Relaxed structures from a DFT study of hexafluoroacetylacetone (enol) adsorbed on diamond(100)-(2×1), with one H on each dimer atom

They can include metastable forms and reference structures, such as a clean host or a free molecule. Learned potentials proposed many of the starting structures, and made any amorphous part.

A slab (C133F6H34O2), relaxed in r2SCAN+rVV10 with the first 64 atoms held:
175
Lattice="10.0616 0 0 0 10.0616 0 0 0 29" pbc="T T F"
H 0 0.053 5.001
H 2.515 0.054 5
H 5.031 0.055 5
H 7.546 0.054 5
H 0 2.539 5.028
H 2.516 2.54 5.028
H 5.031 2.541 5.029
H 7.546 2.54 5.028
H 0 5.085 5
H 2.516 5.085 5
H 5.031 5.085 5.001
H 7.546 5.085 5
H 0 7.57 5.028
H 2.517 7.57 5.029
H 5.031 7.57 5.028
H 7.545 7.57 5.029
C 0 0.473 6.012
C 2.515 0.473 6.011
C 5.031 0.474 6.012
C 7.546 0.473 6.011
C 0 2.096 6.029
C 2.515 2.097 6.029
C 5.031 2.097 6.03
C 7.546 2.097 6.029
C 0 5.504 6.012
C 2.515 5.504 6.012
C 5.031 5.504 6.012
C 7.546 5.504 6.012
C 0 7.127 6.03
C 2.516 7.127 6.03
C 5.031 7.127 6.029
C 7.546 7.127 6.03
C 1.258 0.11 6.818
C 3.773 0.11 6.818
C 6.288 0.11 6.818
C 8.804 0.11 6.818
C 1.258 2.446 6.843
C 3.773 2.446 6.844
C 6.289 2.446 6.844
C 8.804 2.446 6.843
C 1.258 5.141 6.818
C 3.773 5.141 6.819
C 6.288 5.141 6.819
C 8.804 5.141 6.818
C 1.258 7.477 6.843
C 3.774 7.477 6.843
C 6.288 7.477 6.843
C 8.804 7.477 6.843
C 1.258 3.808 7.638
C 3.773 3.808 7.638
C 6.289 3.808 7.638
C 8.804 3.808 7.638
C 1.258 8.839 7.638
C 3.773 8.839 7.638
C 6.288 8.839 7.638
C 8.804 8.839 7.638
C 1.258 1.258 7.823
C 3.773 1.258 7.823
C 6.288 1.258 7.823
C 8.804 1.258 7.823
C 1.258 6.289 7.823
C 3.773 6.289 7.824
C 6.288 6.289 7.824
C 8.804 6.289 7.823
C 0 3.809 8.563
C 2.516 3.809 8.563
C 5.031 3.809 8.563
C 7.546 3.809 8.563
C 0 8.839 8.563
C 2.515 8.839 8.563
C 5.031 8.839 8.564
C 7.546 8.839 8.563
C 0 1.261 8.675
C 2.516 1.261 8.675
C 5.031 1.261 8.675
C 7.546 1.261 8.675
C 0 6.292 8.674
C 2.515 6.292 8.675
C 5.031 6.292 8.676
C 7.546 6.292 8.675
C 0 2.556 9.456
C 2.516 2.556 9.456
C 5.031 2.556 9.457
C 7.546 2.556 9.456
C 0 7.587 9.456
C 2.516 7.587 9.457
C 5.031 7.587 9.457
C 7.546 7.587 9.457
C 0 0.008 9.569
C 2.515 0.008 9.569
C 5.031 0.008 9.569
C 7.546 0.008 9.569
C 0 5.039 9.568
C 2.516 5.039 9.568
C 5.031 5.039 9.569
C 7.546 5.039 9.568
C 1.258 2.558 10.307
C 3.773 2.558 10.309
C 6.288 2.558 10.308
C 8.804 2.558 10.307
C 1.258 7.589 10.308
C 3.773 7.589 10.309
C 6.288 7.589 10.309
C 8.803 7.59 10.307
C 1.258 0.009 10.495
C 3.773 0.009 10.495
C 6.288 0.009 10.494
C 8.804 0.009 10.494
C 1.258 5.04 10.493
C 3.773 5.04 10.495
C 6.289 5.04 10.494
C 8.804 5.04 10.493
C 1.258 1.372 11.289
C 3.773 1.371 11.29
C 6.288 1.371 11.288
C 8.804 1.371 11.289
C 1.259 3.707 11.311
C 3.773 3.707 11.313
C 6.288 3.707 11.313
C 8.804 3.707 11.311
C 1.259 6.402 11.288
C 3.773 6.402 11.29
C 6.288 6.402 11.29
C 8.803 6.402 11.287
C 1.258 8.737 11.314
C 3.773 8.738 11.314
C 6.288 8.738 11.314
C 8.804 8.737 11.313
C 0.001 1.721 12.102
C 2.515 1.722 12.104
C 5.031 1.722 12.103
C 7.546 1.721 12.102
C 0.001 3.345 12.115
C 2.515 3.345 12.119
C 5.031 3.344 12.12
C 7.547 3.344 12.119
C 0 6.752 12.098
C 2.515 6.752 12.105
C 5.031 6.752 12.104
C 7.546 6.752 12.102
C 0 8.375 12.12
C 2.515 8.375 12.121
C 5.031 8.375 12.121
C 7.547 8.375 12.121
H 0.005 1.279 13.103
H 2.513 1.28 13.106
H 5.033 1.281 13.106
H 7.542 1.276 13.101
H 0.002 3.775 13.121
H 2.516 3.772 13.128
H 5.031 3.764 13.132
H 7.546 3.766 13.13
H 2.514 6.312 13.107
H 5.029 6.312 13.106
H 7.547 6.311 13.105
H 10.06 6.301 13.095
H 2.514 8.793 13.132
H 5.03 8.794 13.132
H 7.549 8.793 13.133
H 10.06 8.795 13.13
F 8.761 0.986 15.335
F 8.983 7.255 15.336
F 1.058 7.632 15.295
H 1.347 3.444 15.442
O 1.534 5.021 15.417
O 0.738 2.643 15.572
C 0.372 5.381 15.636
F 7.327 2.555 15.768
C 9.612 3.147 15.764
C 9.335 4.484 15.788
C 0.107 6.886 15.845
H 8.33 4.841 15.949
C 8.551 2.095 16.046
F 0.079 7.141 17.166
F 8.583 1.762 17.347

A slab (C133F6H34O2), relaxed in r2SCAN+rVV10 with the first 64 atoms held:
175
Lattice="10.0616 0 0 0 10.0616 0 0 0 29" pbc="T T F"
H 0 0.053 5.001
H 2.515 0.054 5
H 5.031 0.055 5
H 7.546 0.054 5
H 0 2.539 5.028
H 2.516 2.54 5.028
H 5.031 2.541 5.029
H 7.546 2.54 5.028
H 0 5.085 5
H 2.516 5.085 5
H 5.031 5.085 5.001
H 7.546 5.085 5
H 0 7.57 5.028
H 2.517 7.57 5.029
H 5.031 7.57 5.028
H 7.545 7.57 5.029
C 0 0.473 6.012
C 2.515 0.473 6.011
C 5.031 0.474 6.012
C 7.546 0.473 6.011
C 0 2.096 6.029
C 2.515 2.097 6.029
C 5.031 2.097 6.03
C 7.546 2.097 6.029
C 0 5.504 6.012
C 2.515 5.504 6.012
C 5.031 5.504 6.012
C 7.546 5.504 6.012
C 0 7.127 6.03
C 2.516 7.127 6.03
C 5.031 7.127 6.029
C 7.546 7.127 6.03
C 1.258 0.11 6.818
C 3.773 0.11 6.818
C 6.288 0.11 6.818
C 8.804 0.11 6.818
C 1.258 2.446 6.843
C 3.773 2.446 6.844
C 6.289 2.446 6.844
C 8.804 2.446 6.843
C 1.258 5.141 6.818
C 3.773 5.141 6.819
C 6.288 5.141 6.819
C 8.804 5.141 6.818
C 1.258 7.477 6.843
C 3.774 7.477 6.843
C 6.288 7.477 6.843
C 8.804 7.477 6.843
C 1.258 3.808 7.638
C 3.773 3.808 7.638
C 6.289 3.808 7.638
C 8.804 3.808 7.638
C 1.258 8.839 7.638
C 3.773 8.839 7.638
C 6.288 8.839 7.638
C 8.804 8.839 7.638
C 1.258 1.258 7.823
C 3.773 1.258 7.823
C 6.288 1.258 7.823
C 8.804 1.258 7.823
C 1.258 6.289 7.823
C 3.773 6.289 7.824
C 6.288 6.289 7.824
C 8.804 6.289 7.823
C 0 3.808 8.563
C 2.515 3.808 8.563
C 5.031 3.808 8.563
C 7.546 3.809 8.563
C 0 8.839 8.563
C 2.515 8.84 8.563
C 5.031 8.84 8.563
C 7.546 8.839 8.563
C 0 1.261 8.675
C 2.515 1.261 8.675
C 5.031 1.261 8.675
C 7.546 1.261 8.675
C 0 6.292 8.675
C 2.515 6.292 8.675
C 5.031 6.292 8.675
C 7.546 6.292 8.675
C 0 2.556 9.457
C 2.515 2.556 9.457
C 5.031 2.556 9.457
C 7.546 2.556 9.457
C 0 7.586 9.456
C 2.515 7.587 9.456
C 5.031 7.587 9.456
C 7.546 7.587 9.457
C 0 0.008 9.569
C 2.515 0.009 9.569
C 5.031 0.009 9.569
C 7.546 0.008 9.569
C 0 5.039 9.569
C 2.515 5.039 9.569
C 5.031 5.039 9.569
C 7.546 5.039 9.569
C 1.258 2.558 10.309
C 3.773 2.558 10.308
C 6.289 2.558 10.308
C 8.804 2.558 10.309
C 1.257 7.589 10.308
C 3.773 7.589 10.307
C 6.289 7.589 10.308
C 8.804 7.589 10.308
C 1.258 0.009 10.494
C 3.773 0.01 10.493
C 6.289 0.009 10.494
C 8.804 0.009 10.495
C 1.258 5.039 10.494
C 3.773 5.039 10.494
C 6.288 5.04 10.495
C 8.804 5.04 10.494
C 1.258 1.371 11.29
C 3.773 1.371 11.289
C 6.289 1.371 11.289
C 8.804 1.371 11.29
C 1.258 3.707 11.314
C 3.773 3.706 11.313
C 6.289 3.707 11.314
C 8.804 3.707 11.313
C 1.256 6.401 11.288
C 3.773 6.402 11.287
C 6.289 6.402 11.289
C 8.803 6.402 11.289
C 1.257 8.738 11.313
C 3.773 8.738 11.311
C 6.29 8.738 11.312
C 8.804 8.737 11.313
C 0 1.721 12.103
C 2.516 1.721 12.103
C 5.031 1.721 12.102
C 7.546 1.721 12.103
C 0 3.344 12.12
C 2.516 3.344 12.12
C 5.031 3.344 12.12
C 7.546 3.344 12.12
C -0.001 6.751 12.103
C 2.515 6.753 12.098
C 5.03 6.753 12.101
C 7.546 6.753 12.104
C -0.001 8.374 12.12
C 2.515 8.375 12.118
C 5.03 8.375 12.115
C 7.546 8.375 12.121
H 0 1.281 13.106
H 2.517 1.281 13.106
H 5.032 1.282 13.104
H 7.545 1.28 13.105
H 2.52 3.761 13.131
H 5.028 3.762 13.132
H 7.547 3.764 13.131
H 10.06 3.763 13.131
H 2.517 6.302 13.096
H 5.031 6.309 13.102
H 7.546 6.315 13.108
H 10.058 6.309 13.103
H 2.516 8.797 13.129
H 5.03 8.804 13.123
H 7.547 8.791 13.132
H 10.06 8.792 13.133
F 1.412 5.012 15.088
F 6.472 9.82 15.242
F 4.388 0.338 15.4
H 4.909 5.908 15.598
O 5.796 7.236 15.597
O 3.994 5.476 15.651
C 3.152 6.471 15.735
F 0.862 7.03 15.661
C 3.511 7.787 15.746
C 4.904 8.086 15.696
H 2.765 8.563 15.815
C 1.71 6.027 15.905
C 5.327 9.559 15.866
F 1.512 5.609 17.166
F 5.492 9.818 17.174

A slab (C133F6H34O2), relaxed in r2SCAN+rVV10 with the first 64 atoms held:
175
Lattice="10.0616 0 0 0 10.0616 0 0 0 29" pbc="T T F"
H 0 0.053 5.001
H 2.515 0.054 5
H 5.031 0.055 5
H 7.546 0.054 5
H 0 2.539 5.028
H 2.516 2.54 5.028
H 5.031 2.541 5.029
H 7.546 2.54 5.028
H 0 5.085 5
H 2.516 5.085 5
H 5.031 5.085 5.001
H 7.546 5.085 5
H 0 7.57 5.028
H 2.517 7.57 5.029
H 5.031 7.57 5.028
H 7.545 7.57 5.029
C 0 0.473 6.012
C 2.515 0.473 6.011
C 5.031 0.474 6.012
C 7.546 0.473 6.011
C 0 2.096 6.029
C 2.515 2.097 6.029
C 5.031 2.097 6.03
C 7.546 2.097 6.029
C 0 5.504 6.012
C 2.515 5.504 6.012
C 5.031 5.504 6.012
C 7.546 5.504 6.012
C 0 7.127 6.03
C 2.516 7.127 6.03
C 5.031 7.127 6.029
C 7.546 7.127 6.03
C 1.258 0.11 6.818
C 3.773 0.11 6.818
C 6.288 0.11 6.818
C 8.804 0.11 6.818
C 1.258 2.446 6.843
C 3.773 2.446 6.844
C 6.289 2.446 6.844
C 8.804 2.446 6.843
C 1.258 5.141 6.818
C 3.773 5.141 6.819
C 6.288 5.141 6.819
C 8.804 5.141 6.818
C 1.258 7.477 6.843
C 3.774 7.477 6.843
C 6.288 7.477 6.843
C 8.804 7.477 6.843
C 1.258 3.808 7.638
C 3.773 3.808 7.638
C 6.289 3.808 7.638
C 8.804 3.808 7.638
C 1.258 8.839 7.638
C 3.773 8.839 7.638
C 6.288 8.839 7.638
C 8.804 8.839 7.638
C 1.258 1.258 7.823
C 3.773 1.258 7.823
C 6.288 1.258 7.823
C 8.804 1.258 7.823
C 1.258 6.289 7.823
C 3.773 6.289 7.824
C 6.288 6.289 7.824
C 8.804 6.289 7.823
C 0 3.808 8.563
C 2.515 3.808 8.563
C 5.031 3.808 8.563
C 7.546 3.808 8.563
C 0 8.839 8.563
C 2.515 8.839 8.563
C 5.03 8.84 8.563
C 7.546 8.84 8.563
C 0 1.261 8.675
C 2.515 1.261 8.675
C 5.031 1.261 8.675
C 7.546 1.261 8.675
C 0 6.292 8.675
C 2.515 6.292 8.675
C 5.03 6.292 8.675
C 7.546 6.292 8.675
C 0 2.555 9.457
C 2.515 2.555 9.457
C 5.031 2.555 9.457
C 7.546 2.556 9.457
C 0 7.587 9.457
C 2.515 7.587 9.457
C 5.03 7.587 9.456
C 7.546 7.587 9.456
C 0 0.008 9.569
C 2.515 0.008 9.569
C 5.031 0.008 9.569
C 7.546 0.008 9.569
C 0 5.039 9.568
C 2.515 5.039 9.569
C 5.031 5.039 9.568
C 7.546 5.039 9.568
C 1.257 2.558 10.309
C 3.773 2.558 10.308
C 6.288 2.558 10.309
C 8.804 2.558 10.309
C 1.258 7.589 10.308
C 3.773 7.589 10.308
C 6.288 7.59 10.307
C 8.804 7.589 10.308
C 1.258 0.009 10.495
C 3.773 0.009 10.495
C 6.288 0.009 10.495
C 8.804 0.009 10.495
C 1.258 5.04 10.494
C 3.773 5.04 10.494
C 6.288 5.039 10.493
C 8.804 5.039 10.494
C 1.257 1.371 11.29
C 3.773 1.371 11.29
C 6.289 1.371 11.29
C 8.804 1.371 11.29
C 1.258 3.707 11.313
C 3.773 3.707 11.313
C 6.289 3.707 11.313
C 8.804 3.707 11.314
C 1.258 6.402 11.288
C 3.772 6.402 11.288
C 6.288 6.402 11.286
C 8.805 6.401 11.288
C 1.257 8.737 11.314
C 3.773 8.738 11.313
C 6.289 8.737 11.313
C 8.804 8.737 11.315
C 0 1.722 12.104
C 2.515 1.722 12.103
C 5.031 1.722 12.104
C 7.546 1.721 12.104
C 0 3.345 12.121
C 2.515 3.344 12.119
C 5.031 3.345 12.119
C 7.546 3.345 12.12
C 0.001 6.751 12.103
C 2.515 6.752 12.102
C 5.031 6.753 12.099
C 7.545 6.752 12.098
C 0 8.373 12.122
C 2.515 8.374 12.12
C 5.03 8.375 12.119
C 7.546 8.374 12.122
H 0 1.281 13.106
H 2.515 1.282 13.106
H 5.031 1.281 13.107
H 7.546 1.28 13.106
H 0.001 3.765 13.132
H 2.513 3.763 13.129
H 5.031 3.765 13.131
H 7.546 3.765 13.131
H 0.003 6.309 13.104
H 2.512 6.313 13.104
H 5.033 6.303 13.097
H 7.544 6.298 13.094
H -0.001 8.79 13.134
H 2.515 8.791 13.133
H 5.034 8.797 13.129
H 7.544 8.788 13.135
F 2.148 5.01 15.319
F 8.412 5.166 15.271
F 8.817 7.298 15.315
H 4.64 7.628 15.465
O 6.215 7.798 15.454
C 6.56 6.626 15.645
O 3.829 7.028 15.585
F 3.696 3.554 15.757
C 5.649 5.536 15.783
C 4.316 5.831 15.766
C 8.063 6.336 15.833
H 5.993 4.524 15.927
C 3.249 4.783 16.038
F 8.329 6.249 17.149
F 2.908 4.814 17.336

A slab (C133F6H34O2), relaxed in r2SCAN+rVV10 with the first 64 atoms held:
175
Lattice="10.0616 0 0 0 10.0616 0 0 0 29" pbc="T T F"
H 0 0.053 5.001
H 2.515 0.054 5
H 5.031 0.055 5
H 7.546 0.054 5
H 0 2.539 5.028
H 2.516 2.54 5.028
H 5.031 2.541 5.029
H 7.546 2.54 5.028
H 0 5.085 5
H 2.516 5.085 5
H 5.031 5.085 5.001
H 7.546 5.085 5
H 0 7.57 5.028
H 2.517 7.57 5.029
H 5.031 7.57 5.028
H 7.545 7.57 5.029
C 0 0.473 6.012
C 2.515 0.473 6.011
C 5.031 0.474 6.012
C 7.546 0.473 6.011
C 0 2.096 6.029
C 2.515 2.097 6.029
C 5.031 2.097 6.03
C 7.546 2.097 6.029
C 0 5.504 6.012
C 2.515 5.504 6.012
C 5.031 5.504 6.012
C 7.546 5.504 6.012
C 0 7.127 6.03
C 2.516 7.127 6.03
C 5.031 7.127 6.029
C 7.546 7.127 6.03
C 1.258 0.11 6.818
C 3.773 0.11 6.818
C 6.288 0.11 6.818
C 8.804 0.11 6.818
C 1.258 2.446 6.843
C 3.773 2.446 6.844
C 6.289 2.446 6.844
C 8.804 2.446 6.843
C 1.258 5.141 6.818
C 3.773 5.141 6.819
C 6.288 5.141 6.819
C 8.804 5.141 6.818
C 1.258 7.477 6.843
C 3.774 7.477 6.843
C 6.288 7.477 6.843
C 8.804 7.477 6.843
C 1.258 3.808 7.638
C 3.773 3.808 7.638
C 6.289 3.808 7.638
C 8.804 3.808 7.638
C 1.258 8.839 7.638
C 3.773 8.839 7.638
C 6.288 8.839 7.638
C 8.804 8.839 7.638
C 1.258 1.258 7.823
C 3.773 1.258 7.823
C 6.288 1.258 7.823
C 8.804 1.258 7.823
C 1.258 6.289 7.823
C 3.773 6.289 7.824
C 6.288 6.289 7.824
C 8.804 6.289 7.823
C 0 3.809 8.563
C 2.516 3.809 8.563
C 5.031 3.809 8.563
C 7.546 3.809 8.563
C 0 8.839 8.563
C 2.515 8.839 8.563
C 5.031 8.839 8.563
C 7.546 8.839 8.563
C 0 1.261 8.674
C 2.515 1.261 8.675
C 5.031 1.261 8.675
C 7.546 1.261 8.675
C 0 6.292 8.675
C 2.515 6.292 8.675
C 5.031 6.292 8.676
C 7.546 6.292 8.675
C 0 2.556 9.456
C 2.516 2.556 9.456
C 5.031 2.555 9.456
C 7.546 2.556 9.456
C 0 7.586 9.457
C 2.515 7.587 9.457
C 5.031 7.587 9.457
C 7.546 7.587 9.457
C 0 0.008 9.568
C 2.515 0.008 9.568
C 5.031 0.008 9.569
C 7.546 0.008 9.569
C 0 5.039 9.569
C 2.516 5.039 9.569
C 5.031 5.039 9.569
C 7.546 5.039 9.569
C 1.258 2.558 10.307
C 3.773 2.558 10.308
C 6.289 2.558 10.308
C 8.804 2.558 10.307
C 1.258 7.589 10.308
C 3.773 7.589 10.309
C 6.288 7.589 10.309
C 8.804 7.589 10.309
C 1.258 0.008 10.493
C 3.773 0.008 10.494
C 6.289 0.009 10.494
C 8.804 0.009 10.494
C 1.258 5.04 10.494
C 3.773 5.04 10.495
C 6.288 5.04 10.495
C 8.804 5.04 10.494
C 1.258 1.371 11.287
C 3.774 1.37 11.287
C 6.289 1.371 11.288
C 8.803 1.371 11.288
C 1.258 3.707 11.311
C 3.774 3.706 11.313
C 6.289 3.706 11.313
C 8.803 3.707 11.312
C 1.258 6.402 11.29
C 3.773 6.402 11.29
C 6.288 6.402 11.29
C 8.804 6.402 11.29
C 1.258 8.737 11.313
C 3.773 8.738 11.314
C 6.288 8.738 11.314
C 8.804 8.738 11.314
C 0 1.722 12.101
C 2.515 1.721 12.098
C 5.032 1.72 12.102
C 7.546 1.721 12.102
C 0 3.344 12.115
C 2.516 3.344 12.118
C 5.031 3.342 12.12
C 7.546 3.343 12.12
C 0 6.753 12.103
C 2.515 6.753 12.103
C 5.031 6.753 12.104
C 7.546 6.752 12.104
C 0 8.376 12.121
C 2.515 8.376 12.121
C 5.031 8.376 12.121
C 7.546 8.375 12.12
H 0.001 1.274 13.099
H 2.515 1.268 13.095
H 5.035 1.276 13.101
H 7.545 1.282 13.105
H 0.001 3.772 13.123
H 2.516 3.765 13.129
H 5.032 3.76 13.133
H 7.544 3.76 13.131
H 0 6.314 13.106
H 2.514 6.313 13.107
H 5.031 6.312 13.106
H 7.546 6.312 13.105
H 0.003 8.794 13.133
H 2.511 8.793 13.132
H 5.031 8.795 13.132
H 7.546 8.794 13.132
F 8.672 4.847 15.13
F 3.574 10.013 15.188
F 4.077 2.049 15.415
O 0.968 0.521 15.556
H 9.666 1.367 15.563
O 9.206 2.266 15.639
C 1.785 1.44 15.687
C 3.272 1.067 15.848
C 1.437 2.82 15.776
C 0.11 3.136 15.76
F 0.599 5.443 15.755
H 2.188 3.587 15.872
C 9.678 4.559 15.959
F 3.534 0.868 17.151
F 9.233 4.711 17.215

The free adsorbate (C5F6H2O2), relaxed in r2SCAN+rVV10:
15
C5F6H2O2
O 1.944 0.664 -0.336
C 0.78 1.028 -0.152
C -0.32 0.138 0.038
C -0.054 -1.199 0.015
O 1.132 -1.713 -0.169
C -1.128 -2.256 0.201
F -2.328 -1.702 0.396
F -0.845 -3.028 1.256
F -1.198 -3.041 -0.88
C 0.479 2.538 -0.093
F 0.193 2.89 1.173
F 1.507 3.262 -0.511
F -0.592 2.836 -0.849
H -1.323 0.503 0.19
H 1.751 -0.92 -0.28
